Orthorhombic Cs3NbO2S2 from first principles

Cs3NbO2S2 was modelled from Cs3VO2S2 (Imm2; itself a constructed crystal) by replacing V by Nb.

Method
We optimised the atoms and lattice with plane-wave PBEsol, keeping the symmetry. We then ran the hybrid HSE06 on the result. For comparison we relaxed it with the machine-learned potential PET-OMat-S.

Computing times, on virtual CPUs of a shared AMD EPYC server
Method | k-points | One run
PBEsol | 5×5×5 | 43 s on 1 CPU
r2SCAN | 5×5×5 | 42 s on 1 CPU
HSE06 | 3×3×3 | 62 s on 1 CPU
PBE0-1/3 | 3×3×3 | 74 s on 1 CPU
PET-OMat-S | n/a | under 1 s on 1 CPU
PBEsol+DMFT (w2dynamics) | 6×6×6 | not given
One run is the wall time to compute the 8-atom cell from scratch, at fixed geometry with those k-points, plus any analysis of its bands, orbitals and charges, which differs between methods. DMFT's k-points and times are for primitive cells, which can have fewer atoms, and one run covers its bands and all the iterations of its loop.

The formation energy's elemental references include the S8 molecule.

Structure
The crystal is orthorhombic (Imm2). Its primitive cell in JSON:
{"lattice_angstrom": [[-3.3039, 5.4306, 3.9543], [3.3039, -5.4306, 3.9543], [3.3039, 5.4306, -3.9543]], "species": ["O", "O", "S", "S", "Nb", "Cs", "Cs", "Cs"], "fractional": [[0.727, 0.9995, 0.2725], [0.727, 0.4546, 0.7275], [0.6158, 0.9372, 0.6786], [0.2587, 0.9372, 0.3214], [0.6004, 0.1004, 0.5], [0.0056, 0.0056, 0.0], [0.3527, 0.5546, 0.7982], [0.7564, 0.5546, 0.2018]]}

Properties
Property | Method and value
Band gap (eV) | PBEsol gives 3.03, HSE06 gives 4.02
Formation energy (eV/atom) | PBEsol gives −1.751
Volume per atom (Å³) | PBEsol gives 35.47, PET-OMat-S gives 38.26
Mean static permittivity | PBEsol gives 7.0
Bulk modulus (GPa) | PET-OMat-S gives 11

In PBEsol the gap is nearly direct; the valence edge is mainly S p; the conduction edge is mainly Cs s. PBE0-1/3 typically makes a semiconductor's gap 1.1 eV too wide. The hybrid PBE0-1/3 in a DFT program disagrees on the band gap, giving 5.31 eV. Dynamical mean-field theory (PBEsol+DMFT in w2dynamics; U = 3.1 eV and J = 0.48 eV on Nb d; a static U of 8 eV on O p and 3 eV on S p) describes the paramagnet at 600 K. Such results depend on U and J, and a gap is typically 0.6 eV off. The paramagnet is an insulator, whose states are 3% Nb d just below the gap and 63% just above. It has a gap of about 3.6 eV and no large unscreened d moment.

Stability
At 0 K, PBEsol finds almost no stiffness against one strain.